Relaxed structures from a DFT study of CH3CH(CH3)O adsorbed on W(110)

They can include metastable forms and reference structures, such as a clean host or a free molecule. Learned potentials proposed many of the starting structures, and made any amorphous part.

A slab (C3H7OW64), relaxed in rev-vdW-DF2 with the first 32 atoms held:
75
Lattice="10.9878 0 0 -3.6626 10.3594 0 0 0 25" pbc="T T F"
W 0 0 6
W 2.747 0 6
W 5.494 0 6
W 8.241 0 6
W -0.916 2.59 6
W 1.831 2.59 6
W 4.578 2.59 6
W 7.325 2.59 6
W -1.831 5.18 6
W 0.916 5.18 6
W 3.663 5.18 6
W 6.41 5.18 6
W -2.747 7.769 6
W 0 7.769 6
W 2.747 7.769 6
W 5.494 7.769 6
W 0.916 1.295 8.243
W 3.663 1.295 8.243
W 6.41 1.295 8.243
W 9.156 1.295 8.243
W 0 3.885 8.243
W 2.747 3.885 8.243
W 5.494 3.885 8.243
W 8.241 3.885 8.243
W -0.916 6.475 8.243
W 1.831 6.475 8.243
W 4.578 6.475 8.243
W 7.325 6.475 8.243
W -1.831 9.064 8.243
W 0.916 9.064 8.243
W 3.663 9.064 8.243
W 6.41 9.064 8.243
W 5.494 0 10.492
W 1.832 2.589 10.486
W 4.581 2.589 10.489
W 7.329 2.579 10.479
W 10.069 2.588 10.491
W -1.831 5.18 10.506
W 0.916 5.184 10.491
W 3.664 5.182 10.485
W 6.416 5.178 10.498
W -2.744 7.764 10.498
W 0.012 7.769 10.479
W 2.749 7.769 10.488
W 5.492 7.771 10.481
W -0.914 10.357 10.489
W 4.579 10.358 10.488
W 7.324 10.357 10.485
W 5.489 3.878 12.646
W -1.827 9.072 12.645
W 0.921 1.284 12.661
W 3.674 1.287 12.659
W 6.423 1.302 12.653
W 9.16 1.319 12.661
W 0.07 3.836 12.657
W 2.759 3.884 12.661
W 8.269 3.868 12.696
W -0.889 6.454 12.695
W 1.81 6.463 12.66
W 4.586 6.468 12.656
W 7.262 6.52 12.679
W 0.914 9.05 12.652
W 3.666 9.062 12.653
W 6.419 9.06 12.656
O 8.57 5.597 14.081
C 8.637 5.552 15.572
H 7.238 3.897 15.667
H -1.213 7.398 15.658
H -1.47 4.915 15.766
H 6.493 5.51 15.868
H 8.01 7.605 15.862
C 7.379 4.899 16.101
C -2.121 6.953 16.096
H 7.456 4.794 17.194
H -1.994 6.916 17.188

A slab (C3H7OW64), relaxed in rev-vdW-DF2 with the first 32 atoms held:
75
Lattice="10.9878 0 0 -3.6626 10.3594 0 0 0 25" pbc="T T F"
W 0 0 6
W 2.747 0 6
W 5.494 0 6
W 8.241 0 6
W -0.916 2.59 6
W 1.831 2.59 6
W 4.578 2.59 6
W 7.325 2.59 6
W -1.831 5.18 6
W 0.916 5.18 6
W 3.663 5.18 6
W 6.41 5.18 6
W -2.747 7.769 6
W 0 7.769 6
W 2.747 7.769 6
W 5.494 7.769 6
W 0.916 1.295 8.243
W 3.663 1.295 8.243
W 6.41 1.295 8.243
W 9.156 1.295 8.243
W 0 3.885 8.243
W 2.747 3.885 8.243
W 5.494 3.885 8.243
W 8.241 3.885 8.243
W -0.916 6.475 8.243
W 1.831 6.475 8.243
W 4.578 6.475 8.243
W 7.325 6.475 8.243
W -1.831 9.064 8.243
W 0.916 9.064 8.243
W 3.663 9.064 8.243
W 6.41 9.064 8.243
W 2.747 0 10.492
W 5.495 -0.001 10.488
W -0.915 2.589 10.486
W 1.833 2.589 10.489
W 4.581 2.579 10.48
W 7.322 2.588 10.49
W -1.831 5.184 10.491
W 0.918 5.182 10.486
W 3.669 5.178 10.498
W 6.41 5.18 10.504
W -2.735 7.77 10.479
W 0.002 7.769 10.489
W 2.745 7.771 10.481
W 5.498 7.765 10.496
W -3.661 10.357 10.49
W 4.577 10.357 10.484
W 6.414 9.072 12.645
W 0.928 1.288 12.659
W 3.675 1.301 12.655
W 6.412 1.317 12.659
W 9.161 1.284 12.66
W 8.31 3.836 12.655
W 0.014 3.884 12.661
W 2.742 3.878 12.651
W 5.518 3.868 12.694
W -0.936 6.465 12.66
W 1.84 6.466 12.658
W 4.519 6.516 12.674
W 7.351 6.457 12.698
W -1.832 9.052 12.654
W 0.92 9.062 12.653
W 3.672 9.06 12.653
O 5.814 5.594 14.085
C 5.728 5.558 15.574
H 6.836 3.692 15.662
H 4.904 7.562 15.69
H 4.755 5.074 15.767
H 7.838 5.164 15.851
H 6.682 7.481 15.853
C 6.866 4.705 16.094
C 5.736 6.974 16.105
H 6.789 4.615 17.188
H 5.635 6.951 17.201

A slab (C3H7OW64), relaxed in rev-vdW-DF2 with the first 32 atoms held:
75
Lattice="10.9878 0 0 -3.6626 10.3594 0 0 0 25" pbc="T T F"
W 0 0 6
W 2.747 0 6
W 5.494 0 6
W 8.241 0 6
W -0.916 2.59 6
W 1.831 2.59 6
W 4.578 2.59 6
W 7.325 2.59 6
W -1.831 5.18 6
W 0.916 5.18 6
W 3.663 5.18 6
W 6.41 5.18 6
W -2.747 7.769 6
W 0 7.769 6
W 2.747 7.769 6
W 5.494 7.769 6
W 0.916 1.295 8.243
W 3.663 1.295 8.243
W 6.41 1.295 8.243
W 9.156 1.295 8.243
W 0 3.885 8.243
W 2.747 3.885 8.243
W 5.494 3.885 8.243
W 8.241 3.885 8.243
W -0.916 6.475 8.243
W 1.831 6.475 8.243
W 4.578 6.475 8.243
W 7.325 6.475 8.243
W -1.831 9.064 8.243
W 0.916 9.064 8.243
W 3.663 9.064 8.243
W 6.41 9.064 8.243
W 2.748 -0.001 10.486
W 5.497 -0.001 10.49
W -0.916 2.589 10.505
W 1.832 2.594 10.49
W 4.58 2.592 10.484
W 7.331 2.587 10.496
W -1.827 5.175 10.498
W 0.927 5.181 10.48
W 3.664 5.179 10.488
W 6.408 5.181 10.481
W 0.002 7.768 10.49
W 2.748 7.769 10.492
W 5.495 7.768 10.489
W 8.24 7.766 10.486
W 4.582 10.348 10.48
W 7.322 10.358 10.491
W 6.404 1.288 12.645
W 0.985 1.246 12.654
W 3.674 1.295 12.66
W 9.184 1.276 12.698
W 0.024 3.868 12.694
W 2.727 3.875 12.658
W 5.502 3.877 12.653
W 8.181 3.925 12.674
W -0.911 6.482 12.651
W 1.83 6.461 12.655
W 4.582 6.472 12.653
W 7.336 6.469 12.658
W -1.826 9.052 12.661
W 0.927 9.055 12.659
W 3.675 9.07 12.654
W 6.412 9.087 12.661
O 9.482 3.016 14.086
C 9.478 3.114 15.575
H 0.65 2.914 15.672
H 7.313 3.002 15.687
H -0.25 1.376 15.849
H 9.501 4.2 15.765
H 8.147 1.43 15.859
C -0.254 2.45 16.098
C 8.199 2.503 16.107
H -0.212 2.552 17.192
H 8.174 2.609 17.201

A slab (C3H7OW64), relaxed in rev-vdW-DF2 with the first 32 atoms held:
75
Lattice="10.9878 0 0 -3.6626 10.3594 0 0 0 25" pbc="T T F"
W 0 0 6
W 2.747 0 6
W 5.494 0 6
W 8.241 0 6
W -0.916 2.59 6
W 1.831 2.59 6
W 4.578 2.59 6
W 7.325 2.59 6
W -1.831 5.18 6
W 0.916 5.18 6
W 3.663 5.18 6
W 6.41 5.18 6
W -2.747 7.769 6
W 0 7.769 6
W 2.747 7.769 6
W 5.494 7.769 6
W 0.916 1.295 8.243
W 3.663 1.295 8.243
W 6.41 1.295 8.243
W 9.156 1.295 8.243
W 0 3.885 8.243
W 2.747 3.885 8.243
W 5.494 3.885 8.243
W 8.241 3.885 8.243
W -0.916 6.475 8.243
W 1.831 6.475 8.243
W 4.578 6.475 8.243
W 7.325 6.475 8.243
W -1.831 9.064 8.243
W 0.916 9.064 8.243
W 3.663 9.064 8.243
W 6.41 9.064 8.243
W 2.751 -0.001 10.487
W 5.497 0 10.484
W -0.918 2.594 10.487
W 1.831 2.59 10.489
W 4.579 2.59 10.492
W 7.326 2.588 10.484
W -1.832 5.183 10.484
W 0.916 5.181 10.492
W 3.662 5.178 10.491
W 6.413 5.176 10.487
W -0.002 7.77 10.484
W 2.743 7.771 10.487
W 5.49 7.764 10.475
W 8.214 7.786 10.502
W 4.603 10.339 10.502
W 7.323 10.356 10.489
W 0.93 1.315 12.639
W 9.165 1.321 12.635
W 4.571 6.465 12.633
W 7.318 6.462 12.635
W -1.81 9.081 12.636
W 3.653 9.054 12.635
W 3.672 1.296 12.659
W 6.415 1.294 12.654
W -0.002 3.893 12.659
W 2.748 3.886 12.662
W 5.497 3.88 12.657
W 8.241 3.885 12.654
W -0.918 6.479 12.653
W 1.826 6.476 12.657
W 0.916 9.065 12.654
W 6.421 9.081 12.934
O 6.475 9.155 14.801
H 0.218 0.397 15.511
C 6.986 9.887 15.924
H -2.226 8.651 16.031
H 8.809 0.65 16.131
C 9.47 0.021 16.746
C -3.046 8.984 16.686
H 7.414 8.097 17.064
H 5.224 9.53 17.129
H -2.611 9.528 17.537
H 9.827 0.618 17.597

A slab (C3H7OW64), relaxed in rev-vdW-DF2 with the first 32 atoms held:
75
Lattice="10.9878 0 0 -3.6626 10.3594 0 0 0 25" pbc="T T F"
W 0 0 6
W 2.747 0 6
W 5.494 0 6
W 8.241 0 6
W -0.916 2.59 6
W 1.831 2.59 6
W 4.578 2.59 6
W 7.325 2.59 6
W -1.831 5.18 6
W 0.916 5.18 6
W 3.663 5.18 6
W 6.41 5.18 6
W -2.747 7.769 6
W 0 7.769 6
W 2.747 7.769 6
W 5.494 7.769 6
W 0.916 1.295 8.243
W 3.663 1.295 8.243
W 6.41 1.295 8.243
W 9.156 1.295 8.243
W 0 3.885 8.243
W 2.747 3.885 8.243
W 5.494 3.885 8.243
W 8.241 3.885 8.243
W -0.916 6.475 8.243
W 1.831 6.475 8.243
W 4.578 6.475 8.243
W 7.325 6.475 8.243
W -1.831 9.064 8.243
W 0.916 9.064 8.243
W 3.663 9.064 8.243
W 6.41 9.064 8.243
W 8.241 -0.001 10.492
W 1.828 2.588 10.49
W 4.579 2.589 10.486
W 7.327 2.589 10.489
W 10.075 2.579 10.48
W -1.825 5.178 10.498
W 0.916 5.18 10.504
W 3.663 5.184 10.491
W 6.412 5.181 10.486
W 0.005 7.765 10.497
W 2.759 7.769 10.48
W 5.496 7.769 10.489
W 8.239 7.77 10.481
W -3.662 10.358 10.488
W -0.917 10.357 10.484
W 1.833 10.357 10.49
W 0.92 9.072 12.645
W 0.919 1.317 12.658
W 3.667 1.284 12.66
W 6.422 1.288 12.659
W 9.169 1.301 12.655
W 2.817 3.836 12.654
W 0.024 3.867 12.693
W 5.508 3.884 12.661
W 8.236 3.878 12.651
W -0.974 6.516 12.674
W 1.858 6.456 12.698
W 4.558 6.464 12.66
W 7.334 6.466 12.658
W -1.821 9.059 12.653
W 3.662 9.052 12.654
W 6.413 9.062 12.653
O 0.32 5.592 14.085
C 0.233 5.556 15.575
H 1.253 3.642 15.662
H -0.5 7.596 15.694
H -0.76 5.115 15.767
H 2.324 5.065 15.843
H 1.273 7.434 15.857
C 1.332 4.652 16.092
C 0.305 6.97 16.108
H 1.256 4.569 17.186
H 0.202 6.95 17.203
